Relaxed point defects in MnV2Se3 (P63/mmc)

Each is one defect in a periodic cell, named by the atoms that it adds and removes. Nearby atoms may have rearranged, and its site needn't be the most stable one. Unless it was free, the lattice is the bulk crystal's, which may come from another functional.

One Mn vacancy (Mn15Se48V32, net moment 4.3 μB), relaxed in r2SCAN:
95
Lattice="7.6897 -6.497 0 -7.6897 -6.497 0 0 0 -18.2015" pbc="T T T"
Mn -1.879 -9.84 -18.194
Mn 1.879 -9.84 -18.194
Mn 0 -6.498 -18.2
Se -1.926 -7.596 -16.657
Se 1.926 -7.596 -16.657
Se 0 -10.846 -16.613
Se -5.776 -7.576 -16.605
Se 5.776 -7.576 -16.605
Se -3.845 -4.339 -16.626
Se 0 -4.33 -16.617
Se 3.845 -4.339 -16.626
V -1.9 -9.762 -15.169
V 1.9 -9.762 -15.169
V -3.845 -6.546 -15.172
V 0 -6.542 -15.171
V 3.845 -6.546 -15.172
V -1.937 -3.259 -15.161
V 1.937 -3.259 -15.161
V 0 -0.028 -15.239
Se -5.775 -5.477 -13.663
Se -1.921 -5.478 -13.659
Se 1.921 -5.478 -13.659
Se 5.775 -5.477 -13.663
Se 0 -2.213 -13.658
Se -3.834 -8.728 -13.642
Se 0 -8.717 -13.633
Se 3.834 -8.728 -13.642
V -1.922 -9.778 -12.156
V 1.922 -9.778 -12.156
V -3.846 -6.518 -12.162
V 0 -6.513 -12.156
V 3.846 -6.518 -12.162
V -1.92 -3.275 -12.164
V 1.92 -3.275 -12.164
V 0 -0.019 -12.164
Se 0 -10.833 -10.665
Se -5.767 -7.582 -10.674
Se -1.924 -7.583 -10.67
Se 1.924 -7.583 -10.67
Se 5.767 -7.582 -10.674
Se -3.843 -4.335 -10.671
Se 0 -4.33 -10.67
Se 3.843 -4.335 -10.671
Mn -1.924 -9.747 -9.1
Mn 1.924 -9.747 -9.1
Mn -3.846 -6.498 -9.099
Mn 0 -6.497 -9.099
Mn 3.846 -6.498 -9.099
Mn -1.923 -3.247 -9.1
Mn 1.923 -3.247 -9.1
Mn 0 0 -9.1
Se -3.843 -8.66 -7.528
Se 0 -8.665 -7.529
Se 3.843 -8.66 -7.528
Se -5.768 -5.412 -7.526
Se -1.924 -5.411 -7.53
Se 1.924 -5.411 -7.53
Se 5.768 -5.412 -7.526
Se 0 -2.161 -7.533
V 0 -12.975 -6.033
V -1.92 -9.721 -6.034
V 1.92 -9.721 -6.034
V -3.846 -6.476 -6.037
V 0 -6.48 -6.044
V 3.846 -6.476 -6.037
V -1.922 -3.216 -6.043
V 1.922 -3.216 -6.043
Se -3.833 -4.266 -4.557
Se 0 -4.277 -4.566
Se 3.833 -4.266 -4.557
Se 0 -10.781 -4.54
Se -5.774 -7.517 -4.535
Se -1.921 -7.516 -4.542
Se 1.921 -7.516 -4.542
Se 5.774 -7.517 -4.535
V 0 -12.965 -2.964
V -1.938 -9.733 -3.039
V 1.938 -9.733 -3.039
V 0 -6.452 -3.028
V -3.843 -6.447 -3.027
V 3.843 -6.447 -3.027
V -1.899 -3.231 -3.029
V 1.899 -3.231 -3.029
Se -3.845 -8.654 -1.573
Se 0 -8.664 -1.582
Se 3.845 -8.654 -1.573
Se -5.775 -5.416 -1.595
Se 5.775 -5.416 -1.595
Se 0 -2.145 -1.587
Se -1.925 -5.397 -1.542
Se 1.925 -5.397 -1.542
Mn -3.953 -6.494 0
Mn 3.953 -6.494 0
Mn -1.878 -3.154 -0.005
Mn 1.878 -3.154 -0.005
